Trigonal LaFAt2 from first principles

The starting structure is a guess, made by putting other elements into another crystal's structure, with its cell estimated from like compounds, by learned potentials and a fit to DFT's volumes.

Structure relaxed by HSE06+D3 in the program VASP. Also run on that structure: r2SCAN+rVV10+SOC (our DFT code). Relaxed separately: r2SCAN+D3(BJ) (our DFT code).

Computing times, on virtual CPUs of a shared AMD EPYC server
Method | k-points | One run
HSE06+D3 (VASP) | 4×4×4 | not given
r2SCAN+D3(BJ) (our DFT code) | 8×8×8 | 95 s on 1 CPU
r2SCAN+rVV10+SOC (our DFT code) | 8×8×8 | 4.8 min on 2 CPUs
TM (VASP) | 8×8×8 | not given
HSE12s (VASP) | 4×4×4 | not given
One run is the wall time to compute the 4-atom cell from scratch, at fixed geometry with those k-points, plus any analysis of its bands, orbitals and charges, which differs between methods. Semilocal runs correct the energies, forces and stresses of HSE06+D3 (VASP) for a coarse k-mesh, and a single run's time leaves them out.

Spin-orbit coupling splits the 6p bands of At by 2 eV or more, so the gaps, masses and densities of states of a method without it are rough. HSE06+D3 (VASP): In tests on layered crystals, this functional mostly had a layer's own lattice within 1%, but put the layers 2 to 3% too far apart. The HSE06+D3 k-mesh is coarse, which can put its gap about 0.05 eV off.

Property | Method and value
Band gap (eV) | HSE06+D3 gives 3.11, r2SCAN+D3(BJ) gives 2.43, r2SCAN+rVV10+SOC gives 1.62
Formation energy (eV/atom) | r2SCAN+D3(BJ) gives −2.735
Volume per atom (Å³) | HSE06+D3 gives 33.36, r2SCAN+D3(BJ) gives 33.02
Harmonic-mean electron mass (m_e) | r2SCAN+D3(BJ) gives 1.144, r2SCAN+rVV10+SOC gives 0.934
Harmonic-mean hole mass (m_e) | r2SCAN+D3(BJ) gives 0.56, r2SCAN+rVV10+SOC gives 0.42

In HSE06+D3 the gap is direct; the valence edge is mainly At p.

At 0 K, rVV10 in our DFT code finds no imaginary vibration at the zone centre.

data_LaFAt2
_symmetry_space_group_name_H-M 'R3m'
_symmetry_Int_Tables_number 160
_cell_length_a 4.315
_cell_length_b 4.315
_cell_length_c 24.828
_cell_angle_alpha 90
_cell_angle_beta 90
_cell_angle_gamma 120
loop_
_atom_site_label
_atom_site_fract_x
_atom_site_fract_y
_atom_site_fract_z
F1 0 0 0.6668
La1 0 0 0.0001
At1 0 0 0.2401
At2 0 0 0.4269